Relaxed point defects in CuHg2BSe4 (I-4)

Each is one defect in a periodic cell, named by the atoms that it adds and removes. Nearby atoms may have rearranged, and its site needn't be the most stable one. Unless it was free, the lattice is the bulk crystal's, which may come from another functional.

Se in place of one B atom (B5Cu6Hg12Se25, charge +1), relaxed in r2SCAN:
48
Lattice="2.8876 -8.6627 -5.383 2.8876 8.6627 -5.383 8.6627 -2.8876 5.383" pbc="T T T"
Se 7.332 -1.06 -9.267
Hg 5.706 2.925 -8.083
Hg 5.798 -2.848 -7.964
B 8.67 -0.012 -8.031
Se 7.624 1.319 -6.861
Se 3.887 -1.304 -6.831
Se 9.737 -1.298 -6.818
Se 3.874 4.508 -6.836
Se 7.451 -4.283 -6.393
Hg 5.817 -0.043 -5.566
Hg 11.565 -0.019 -5.373
Hg 5.628 -5.878 -5.2
Cu 8.703 -2.71 -5.185
Se 4.263 1.668 -4.26
Se 7.288 4.219 -4.349
Se 10.337 -3.948 -3.996
Se 10.228 1.817 -3.962
Se 7.075 -7.655 -3.896
Se 4.44 -3.906 -3.907
Se 12.87 -1.831 -3.932
Se 7.017 -1.706 -3.9
Hg 8.782 -5.809 -2.834
Hg 2.813 -0.029 -2.809
B 11.569 -2.879 -2.707
B 5.769 -2.846 -2.691
Hg 8.617 0.115 -2.678
B 11.499 2.896 -2.701
Se 5.834 2.941 -2.626
Se 6.908 -4.172 -1.606
Se 10.413 -1.618 -1.563
Se 10.5 -7.416 -1.456
Se 4.723 -1.535 -1.501
Se 10.441 4.208 -1.504
Se 1.095 1.543 -1.407
Se 6.949 1.336 -0.97
Cu 5.927 -5.757 -0.156
Hg 2.763 -2.702 -0.157
Cu 11.372 -0.011 -0.151
Hg 8.699 -2.995 -0.099
Cu 11.524 -5.823 -0.016
Cu 11.53 5.726 -0.01
Hg 8.889 2.851 0.092
Cu 5.727 -0.302 0.273
Se 9.923 -4.769 1.421
Se 7.545 -1.154 1.48
Se 10.08 1.038 1.577
Hg 5.76 -2.806 2.611
B 8.736 -0.018 2.759

Cu in place of one Se atom (B6Cu7Hg12Se23, charge +1), loosely relaxed in r2SCAN:
48
Lattice="2.8876 -8.6627 -5.383 2.8876 8.6627 -5.383 8.6627 -2.8876 5.383" pbc="T T T"
Hg 5.59 -2.649 -8.15
Se 7.688 1.327 -6.984
Se 9.777 -1.284 -6.835
Se 3.932 4.481 -6.782
Se 3.861 -1.206 -6.721
Hg 5.961 -0.03 -5.519
Cu 8.72 -2.896 -5.383
Hg 5.724 -5.847 -5.257
Hg 11.504 0.063 -5.289
Se 7.205 -7.661 -4.033
Se 10.37 -4.041 -4.044
Se 4.516 1.785 -4.013
Se 7.11 3.959 -4.036
Se 4.563 7.529 -3.959
Se 4.54 -3.89 -3.942
Se 7.194 -1.753 -3.902
Se 12.848 -1.838 -3.933
Se 10.158 1.763 -3.817
B 5.544 3.212 -3.105
Hg 8.722 -5.759 -2.768
Hg 2.835 -5.708 -2.789
B 5.877 -8.682 -2.738
B 11.529 -2.875 -2.705
B 5.882 -2.839 -2.715
Hg 2.837 -0.032 -2.609
B 11.472 2.875 -2.64
Hg 8.709 5.733 -2.501
Hg 8.145 0.306 -2.216
Se 10.376 -1.55 -1.589
Se 6.896 -4.172 -1.473
Se 4.884 -1.482 -1.471
Cu 6.351 2.095 -1.539
Se 10.505 -7.396 -1.398
Se 4.852 4.032 -1.404
Se 1.046 1.518 -1.332
Se 10.356 4.02 -1.32
Hg 2.966 -2.822 -0.195
Cu 6.255 0.04 -0.151
Cu 5.874 -5.834 -0.063
Cu 11.488 -0.116 -0.079
Hg 8.747 -2.899 -0.021
Hg 8.429 2.302 -0.029
Cu 11.504 -5.794 0.071
Cu 11.483 5.612 0.052
Se 9.899 -4.738 1.522
Se 7.457 -1.113 1.546
Se 10.097 0.982 1.598
B 8.723 -0.03 2.799

Cu in place of one Se atom (B6Cu7Hg12Se23, charge -1), loosely relaxed in r2SCAN:
48
Lattice="2.8876 -8.6627 -5.383 2.8876 8.6627 -5.383 8.6627 -2.8876 5.383" pbc="T T T"
Se 7.379 -1.12 -9.285
Hg 5.534 -2.812 -8.209
B 8.68 -0.034 -8.044
Se 7.653 1.296 -6.859
Se 9.759 -1.315 -6.812
Se 3.896 -1.207 -6.779
Se 4.027 4.52 -6.826
Hg 5.907 -0.108 -5.469
Hg 5.911 -5.849 -5.363
Cu 2.911 -2.921 -5.354
Cu 8.767 -2.961 -5.339
Se 10.537 -3.944 -4.079
Se 4.599 -3.927 -3.978
Se 4.487 1.817 -4.005
Se 7.099 3.979 -4
Se 7.123 -7.677 -3.879
Se 7.187 -1.848 -3.944
Se 12.917 -1.783 -3.937
Se 10.332 1.882 -3.919
B 5.597 3.16 -2.988
Hg 2.932 -5.695 -2.858
Hg 8.865 -5.674 -2.878
B 5.919 -2.869 -2.732
B 11.585 -2.793 -2.72
Hg 2.732 0.012 -2.695
Hg 8.294 0.478 -2.514
Hg 8.725 5.602 -2.362
Cu 5.908 1.356 -1.935
Se 4.872 -1.482 -1.55
Se 10.451 -1.482 -1.615
Se 6.932 -4.188 -1.505
Se 4.744 4.211 -1.522
Se 10.545 -7.401 -1.427
Se 1.072 1.587 -1.313
Se 10.403 3.937 -1.289
Hg 2.998 -2.763 -0.105
Hg 8.77 -2.829 -0.132
Cu 11.461 0.019 -0.1
Hg 8.643 -8.614 0.02
Cu 5.868 -5.779 -0.039
Hg 7.487 1.93 0.049
Cu 11.502 5.618 -0.016
Cu 5.892 -0.185 0.146
Se 9.964 -4.698 1.442
Se 9.905 1.024 1.426
Se 7.467 -1.239 1.607
B 8.686 -5.716 2.738
B 8.739 -0.042 2.761

Cu in place of one Se atom (B6Cu7Hg12Se23, charge -3), loosely relaxed in r2SCAN:
48
Lattice="2.8876 -8.6627 -5.383 2.8876 8.6627 -5.383 8.6627 -2.8876 5.383" pbc="T T T"
Hg 5.452 -2.71 -8.386
B 8.716 -0.077 -8.061
Hg 5.774 2.91 -7.854
Se 3.797 -1.253 -6.789
Se 9.752 -1.346 -6.793
Se 7.647 1.161 -6.833
Se 3.85 4.559 -6.842
Cu 8.696 -3.1 -5.479
Hg 5.817 -0.333 -5.363
Hg 5.658 -5.984 -5.212
Hg 11.497 0.012 -5.24
Se 4.777 2.139 -4.732
Se 10.538 -3.946 -4.157
Se 7.261 4.147 -4.075
Se 7.138 -7.741 -3.896
Se 4.548 -3.99 -3.909
Se 7.247 -1.951 -3.928
Se 12.928 -1.786 -3.867
Se 10.256 1.875 -3.901
Se 4.511 7.491 -3.948
B 5.718 3.166 -3.281
Hg 8.939 -5.682 -2.694
B 5.973 -3.028 -2.724
B 11.516 -2.797 -2.737
Hg 7.864 0.799 -2.661
Hg 3.562 0.575 -2.473
Hg 8.774 5.711 -2.375
Se 10.282 -1.493 -1.758
Se 4.773 4.035 -1.677
Cu 5.798 1.856 -1.64
Se 7.032 -4.29 -1.5
Se 5 -1.733 -1.48
Se 10.518 -7.444 -1.362
Se 1.007 1.495 -1.382
Se 10.331 3.944 -1.286
Hg 2.954 -2.827 -0.274
Cu 5.832 -5.816 -0.099
Cu 11.299 -0.102 -0.149
Hg 8.978 -2.943 -0.017
Cu 5.952 -0.126 0.036
Cu 11.452 5.616 -0.009
Cu 11.434 -5.801 0.172
Hg 7.573 1.949 0.213
Se 9.932 0.961 1.487
Se 7.472 -1.221 1.553
Se 10.062 -4.574 1.69
B 8.628 -5.649 2.701
B 8.693 -0.085 2.808

Cu in place of one Hg atom (B6Cu7Hg11Se24, charge -1), loosely relaxed in r2SCAN:
48
Lattice="2.8876 -8.6627 -5.383 2.8876 8.6627 -5.383 8.6627 -2.8876 5.383" pbc="T T T"
Se 7.376 -1.086 -9.3
Hg 5.684 -2.796 -7.958
B 8.626 -0.001 -8.008
Hg 5.85 2.829 -7.975
Se 9.712 -1.312 -6.799
Se 3.937 4.468 -6.839
Se 4.043 -1.125 -6.679
Se 7.51 1.152 -6.694
Hg 5.773 -5.775 -5.404
Cu 2.952 -2.858 -5.42
Cu 5.81 -0.022 -5.388
Cu 8.647 2.847 -5.429
Cu 2.903 8.625 -5.375
Cu 8.62 -2.919 -5.317
Cu 2.928 2.808 -5.34
Se 6.919 -1.756 -4.078
Se 4.654 1.714 -4.088
Se 7.026 -7.586 -3.876
Se 4.462 -3.962 -3.922
Se 10.304 -3.959 -3.912
Se 12.869 -1.826 -3.92
Se 10.262 1.826 -3.948
Se 7.08 3.941 -3.946
Hg 8.567 -0.042 -2.859
Hg 2.944 0.091 -2.836
Hg 8.654 -5.748 -2.712
B 5.768 -2.843 -2.715
B 5.771 2.863 -2.717
B 11.593 -2.868 -2.637
Se 6.814 -4.149 -1.471
Se 4.689 -1.575 -1.472
Se 10.467 -1.556 -1.492
Se 1.059 1.579 -1.466
Se 6.822 1.587 -1.455
Se 4.699 4.17 -1.494
Se 10.486 4.18 -1.464
Se 10.507 -7.356 -1.449
Hg 8.684 -8.675 0.009
Hg 2.877 -2.897 -0.025
Hg 8.676 -2.896 -0.023
Cu 5.719 0.011 0.021
Hg 8.668 2.844 -0.009
Se 9.972 -4.715 1.44
Se 7.375 -1.038 1.43
Se 9.999 1.058 1.472
B 8.675 -5.766 2.698
Hg 5.758 -2.865 2.655
B 8.681 0.017 2.703

Hg in place of one Se atom (B6Cu6Hg13Se23, charge +2), loosely relaxed in r2SCAN:
48
Lattice="2.8876 -8.6627 -5.383 2.8876 8.6627 -5.383 8.6627 -2.8876 5.383" pbc="T T T"
Se 7.367 -1.092 -9.321
Hg 5.762 -2.812 -7.971
Se 7.583 1.333 -6.916
Se 3.905 -1.298 -6.796
Se 9.675 -1.267 -6.828
Se 3.884 4.485 -6.804
Hg 5.811 0.024 -5.499
Hg 5.691 -5.845 -5.362
Cu 8.673 -2.915 -5.402
Se 7.085 -7.619 -3.955
Se 10.277 -3.994 -3.989
Se 4.5 -3.932 -3.969
Se 7.067 -1.808 -3.986
Se 4.472 1.819 -3.971
Se 10.234 1.837 -3.995
Se 7.051 3.979 -3.987
Se 12.85 -1.852 -3.931
B 5.543 3.171 -2.975
Hg 8.853 -0.148 -2.904
B 5.767 -8.649 -2.707
Hg 8.662 -5.768 -2.741
Hg 2.819 -5.703 -2.731
B 5.797 -2.868 -2.714
B 11.562 -2.915 -2.711
Hg 2.776 0.024 -2.691
B 11.509 2.882 -2.689
Se 10.468 -7.391 -1.474
Se 6.817 -4.171 -1.484
Se 4.71 -1.542 -1.545
Hg 6.814 1.491 -1.451
Se 10.407 4.185 -1.52
Se 10.489 -1.667 -1.446
Se 0.999 1.54 -1.405
Se 4.714 4.136 -1.443
Cu 5.747 -5.777 -0.057
Hg 2.855 -2.807 -0.106
Hg 8.689 -8.717 -0.026
Cu 11.52 -5.837 -0.006
Hg 8.678 -3.015 -0.047
Cu 11.495 -0.051 -0.028
Cu 11.491 5.661 0.013
Cu 5.678 -0.325 0.19
Hg 8.898 2.848 0.156
Se 7.461 -1.127 1.427
Se 9.943 -4.772 1.458
Se 10.027 0.988 1.546
Hg 5.701 -2.778 2.649
B 8.659 -0.019 2.727

B in place of one Se atom (B7Cu6Hg12Se23, charge +1), relaxed in r2SCAN:
48
Lattice="2.8876 -8.6627 -5.383 2.8876 8.6627 -5.383 8.6627 -2.8876 5.383" pbc="T T T"
Se 7.369 -1.044 -9.33
Hg 5.788 -2.864 -8.089
Se 9.728 -1.324 -6.868
Se 7.683 1.309 -6.873
Se 3.905 -1.304 -6.825
Se 3.963 4.499 -6.795
Hg 5.771 0.023 -5.483
Cu 8.625 -2.94 -5.387
Hg 11.517 -0.047 -5.392
Hg 5.748 -5.773 -5.332
Se 7.138 -7.631 -4.021
Se 10.287 -4 -4.008
Se 4.475 1.826 -4.006
Se 7.094 3.926 -4.003
Se 4.495 -3.882 -3.899
Se 7.101 -1.778 -3.937
Se 12.839 -1.823 -3.904
Se 10.214 1.765 -3.87
B 5.85 2.804 -2.759
B 5.834 -8.662 -2.724
Hg 2.896 -5.766 -2.706
Hg 8.634 -5.759 -2.736
B 11.539 -2.892 -2.694
B 5.84 -2.824 -2.664
Hg 2.913 0.037 -2.685
B 11.479 2.873 -2.61
Hg 8.701 5.71 -2.649
Hg 8.303 0.252 -2.53
B 6.639 1.766 -1.705
Se 10.409 -1.549 -1.578
Se 10.471 -7.377 -1.41
Se 6.886 -4.136 -1.439
Se 4.883 -1.454 -1.406
Se 1.021 1.547 -1.399
Se 4.758 4.097 -1.45
Se 10.311 4.005 -1.316
Cu 6.357 0.309 -0.339
Cu 11.461 -0.017 -0.059
Hg 8.173 2.383 -0.068
Cu 5.875 -5.777 0.005
Hg 8.757 -2.851 0.007
Hg 2.936 -2.825 0.004
Cu 11.425 5.683 -0.015
Cu 11.499 -5.771 0.052
Se 9.891 -4.714 1.536
Se 7.375 -1.045 1.469
Se 9.954 1.061 1.504
B 8.675 -0.015 2.743

B in place of one Se atom (B7Cu6Hg12Se23, charge -1), relaxed in r2SCAN:
48
Lattice="2.8876 -8.6627 -5.383 2.8876 8.6627 -5.383 8.6627 -2.8876 5.383" pbc="T T T"
Se 7.383 -1.043 -9.322
Hg 5.763 -2.856 -8.014
Se 3.901 -1.273 -6.802
Se 9.757 -1.304 -6.845
Se 7.647 1.297 -6.849
Se 3.988 4.537 -6.785
Cu 8.744 -2.981 -5.429
Hg 5.796 -0.017 -5.41
Hg 11.554 0.004 -5.355
Hg 5.786 -5.806 -5.318
Se 7.141 -7.626 -3.951
Se 10.367 -3.987 -4.001
Se 7.1 -1.916 -4.029
Se 4.464 1.837 -4.004
Se 4.469 -3.923 -3.884
Se 12.875 -1.844 -3.927
Se 10.293 1.792 -3.904
Se 7.085 3.898 -3.933
Hg 2.887 0.051 -2.753
B 5.821 -8.65 -2.694
Hg 2.855 -5.758 -2.734
Hg 8.669 -5.688 -2.747
B 11.536 -2.853 -2.677
B 5.837 -2.836 -2.689
Hg 8.075 0.325 -2.701
B 5.778 2.809 -2.667
B 11.522 2.901 -2.639
Hg 8.721 5.69 -2.589
B 6.655 1.712 -1.74
Se 10.42 -1.484 -1.627
Se 4.689 4.149 -1.465
Se 10.486 -7.363 -1.437
Se 6.861 -4.141 -1.426
Se 4.887 -1.453 -1.433
Se 1.027 1.569 -1.382
Se 10.322 3.967 -1.325
Cu 6.326 0.258 -0.312
Hg 8.774 -2.796 -0.079
Cu 11.467 -0.006 -0.063
Cu 11.451 5.63 -0.059
Cu 5.846 -5.797 0.014
Hg 2.993 -2.823 0.044
Hg 8.023 2.278 0.017
Cu 11.505 -5.781 0.06
Se 9.919 -4.654 1.501
Se 7.386 -1.08 1.485
Se 9.944 1.077 1.495
B 8.692 -0.011 2.739

B in place of one Se atom (B7Cu6Hg12Se23, charge -3), loosely relaxed in r2SCAN:
48
Lattice="2.8876 -8.6627 -5.383 2.8876 8.6627 -5.383 8.6627 -2.8876 5.383" pbc="T T T"
Se 7.4 -1.098 -9.292
Hg 5.726 -2.929 -8.137
B 8.698 -0.014 -8.038
Se 3.955 -1.268 -6.795
Se 9.77 -1.327 -6.83
Se 7.63 1.27 -6.821
Se 3.963 4.529 -6.809
Hg 5.913 -5.815 -5.4
Cu 8.739 -2.962 -5.358
Cu 2.893 -2.91 -5.367
Hg 5.813 -0.036 -5.323
Hg 11.467 0.068 -5.301
Cu 8.725 2.838 -5.344
Se 7.123 -7.691 -3.952
Se 7.062 -1.951 -3.979
Se 4.509 1.877 -4.008
Se 4.491 -4.019 -3.937
Se 10.369 -3.926 -3.903
Se 12.865 -1.818 -3.915
Se 7.088 3.904 -3.921
Se 10.288 1.859 -3.831
Hg 2.98 0.047 -2.764
Hg 2.864 -5.768 -2.719
Hg 8.727 -5.774 -2.746
B 5.79 -2.939 -2.708
Hg 8.762 5.664 -2.665
B 11.563 -2.826 -2.619
B 5.833 2.781 -2.601
Hg 8.058 0.249 -2.379
Se 6.858 -4.221 -1.457
Se 4.803 -1.617 -1.455
Se 10.465 -1.48 -1.537
B 6.553 1.702 -1.535
Se 4.739 4.201 -1.493
Se 10.501 -7.409 -1.423
Se 1.09 1.607 -1.439
Se 10.511 4.115 -1.348
Cu 6.067 0.211 -0.283
Hg 8.058 2.672 -0.282
Hg 8.722 -2.812 -0.075
Hg 2.985 -2.911 -0.02
Cu 0.039 -0.023 0.015
Cu 11.486 0.02 0.031
Se 7.355 -1.043 1.45
Se 9.87 1.125 1.42
Se 9.995 -4.654 1.455
B 8.698 -5.698 2.719
B 8.704 0.004 2.703

B in place of one Se atom (B7Cu6Hg12Se23, charge -2, atomic moments summing to 0.7 μB), loosely relaxed in r2SCAN:
48
Lattice="2.8876 -8.6627 -5.383 2.8876 8.6627 -5.383 8.6627 -2.8876 5.383" pbc="T T T"
Se 7.395 -1.065 -9.315
Hg 5.758 -2.867 -8.048
Se 3.913 -1.265 -6.801
Se 9.751 -1.313 -6.832
Se 7.629 1.289 -6.841
Se 3.978 4.555 -6.799
Hg 5.838 -5.823 -5.352
Cu 8.734 -2.972 -5.38
Hg 5.794 -0.022 -5.366
Cu 8.712 2.851 -5.352
Hg 11.516 0.034 -5.331
Se 10.371 -3.972 -3.973
Se 7.063 -1.939 -4.013
Se 4.478 1.863 -4
Se 7.139 -7.657 -3.947
Se 4.466 -3.983 -3.917
Se 12.864 -1.834 -3.928
Se 10.295 1.829 -3.878
Se 7.081 3.922 -3.927
Hg 8.692 -5.714 -2.77
Hg 2.928 0.048 -2.778
B 5.813 -8.656 -2.678
Hg 2.837 -5.757 -2.731
B 5.8 -2.895 -2.705
B 11.53 -2.84 -2.662
Hg 8.023 0.304 -2.598
B 5.805 2.816 -2.63
Hg 8.732 5.677 -2.604
Se 10.429 -1.473 -1.611
B 6.608 1.73 -1.633
Se 4.829 -1.538 -1.46
Se 4.703 4.179 -1.467
Se 10.488 -7.383 -1.444
Se 6.85 -4.185 -1.446
Se 1.057 1.582 -1.418
Se 10.407 4.041 -1.338
Cu 6.221 0.216 -0.312
Hg 8.746 -2.792 -0.098
Cu 11.491 -0.001 -0.052
Hg 8.05 2.334 -0.062
Cu 11.521 -5.794 0.031
Hg 2.997 -2.858 0.007
Cu 11.517 5.69 -0.024
Se 9.957 -4.644 1.468
Se 7.377 -1.067 1.466
Se 9.941 1.095 1.47
B 8.663 -5.715 2.722
B 8.7 -0.003 2.715

B in place of one Cu atom (B7Cu5Hg12Se24, charge +2), loosely relaxed in r2SCAN:
48
Lattice="2.8876 -8.6627 -5.383 2.8876 8.6627 -5.383 8.6627 -2.8876 5.383" pbc="T T T"
B 5.778 -0.008 -10.752
Hg 5.704 -2.999 -8.014
Se 3.994 -1.328 -6.881
Se 9.506 -1.253 -6.897
Se 7.518 1.399 -6.877
Se 3.931 4.47 -6.815
Cu 8.63 -2.942 -5.39
Hg 5.804 -0.022 -5.383
Cu 2.919 2.783 -5.365
Hg 5.811 -5.758 -5.253
Se 12.957 -1.872 -4.197
Se 4.309 7.673 -4.115
Se 10.31 -3.978 -4.024
Se 4.5 -3.878 -3.964
Se 7.078 -7.604 -3.928
Se 7.1 -1.821 -3.921
Se 4.521 1.793 -3.904
Se 7.073 3.954 -3.89
Se 10.262 1.964 -3.837
B 5.653 -8.523 -2.755
Hg 2.867 -5.68 -2.755
B 11.673 -2.978 -2.819
Hg 8.675 0.035 -2.781
Hg 8.652 -5.704 -2.712
B 5.806 -2.861 -2.667
Hg 2.961 -0.037 -2.73
B 5.793 2.879 -2.635
Se 10.663 -1.588 -1.638
Se 4.678 4.159 -1.453
Se 10.466 -7.39 -1.441
Se 6.863 -4.145 -1.43
Se 4.751 -1.593 -1.416
Se 6.866 1.593 -1.411
Se 0.995 1.419 -1.24
Se 10.567 4.314 -1.231
Hg 8.45 -8.507 -0.186
Hg 8.789 -2.81 -0.152
Hg 2.928 -2.957 -0.087
Cu 5.783 -5.754 -0.005
Cu 11.512 -5.766 -0.013
Cu 5.817 -0.021 0.036
Hg 8.683 2.704 0.181
Se 9.976 -4.648 1.464
Se 7.35 -1.168 1.479
Se 9.956 0.816 1.563
Hg 5.651 -2.821 2.639
B 8.762 -5.649 2.8
B 8.554 -0.144 2.808
